Relaxed crystal structures

BaHgS2 (Pmc21), relaxed in PBE:
{"group": "Pmc2_1", "cell": {"a": 4.27, "b": 14.578, "c": 7.433}, "sites": [["Ba", "2a", 0, 0.1012, 0], ["Ba", "2a", 0, 0.3898, 0.3274], ["Hg", "2b", 0.5, 0.1416, 0.5041], ["Hg", "2b", 0.5, 0.3536, 0.8428], ["S", "2a", 0, 0.2219, 0.6143], ["S", "2b", 0.5, 0.0165, 0.2755], ["S", "2b", 0.5, 0.2629, 0.1068], ["S", "2b", 0.5, 0.4687, 0.6181]]}

BaSc2S4 (R-3m), relaxed in PBE:
{"group": "R-3m", "cell": {"a": 7.537, "c": 22.3}, "sites": [["Ba", "6c", 0, 0, 0.1704], ["Sc", "3a", 0, 0, 0], ["Sc", "9e", 0.5, 0, 0], ["S", "18h", 0.836, 0.164, 0.0657], ["S", "6c", 0, 0, 0.3934]]}
